Relaxed point defects in La2C2Se (C2/c)

Each is one defect in a periodic cell, named by the atoms that it adds and removes. Nearby atoms may have rearranged, and its site needn't be the most stable one. Unless it was free, the lattice is the bulk crystal's, which may come from another functional.

One interstitial He atom (C20HeLa20Se10), relaxed in PBEsol with the lattice free:
51
Lattice="7.1427 6.3593 -0.009 -5.6547 6.3779 -6.9714 -1.505 8.4794 6.9548" pbc="T T T"
C -2.46 9.078 -6.763
La -3.886 7.248 -5.973
Se 1.139 11.484 -5.237
La -1.028 9.34 -4.492
La -1.034 13.571 -4.497
C -2.468 6.911 -3.685
C -2.462 11.167 -3.701
C -3.183 7.932 -3.287
C 3.972 10.05 -3.281
C -3.191 12.181 -3.301
La 2.551 7.668 -2.507
La -4.623 9.766 -2.493
La 2.536 11.883 -2.506
Se 0.381 9.723 -1.757
Se 0.382 13.983 -1.793
Se 0.382 18.224 -1.757
Se 0.378 5.496 -1.747
La -1.767 11.822 -1.055
La -1.771 3.407 -0.983
La -1.79 7.657 -0.988
La -1.83 16.217 -1.006
C -3.328 14.383 -0.251
C 3.947 7.918 -0.218
C -3.197 10.032 -0.228
C 3.935 12.166 -0.212
C 3.217 6.912 0.193
C -3.94 9.031 0.196
C 3.217 11.152 0.2
C -3.908 13.303 0.184
He -1.156 13.639 0.426
La 1.794 5.068 0.984
La 1.788 9.306 0.977
La 1.807 13.558 0.977
La 1.814 17.78 0.959
Se -0.375 3.001 1.744
Se -0.373 7.227 1.725
Se -0.362 15.78 1.748
Se -0.346 11.409 1.756
La -2.527 9.313 2.473
La 4.619 11.431 2.487
La -2.56 13.536 2.527
C 3.185 9.036 3.262
C -3.954 11.155 3.261
C 3.19 13.277 3.27
C 2.472 10.054 3.679
C 2.461 14.285 3.671
La 1.033 7.649 4.433
La 1.026 11.888 4.471
Se -1.127 9.729 5.213
La 3.872 13.999 5.961
C 2.442 12.177 6.751
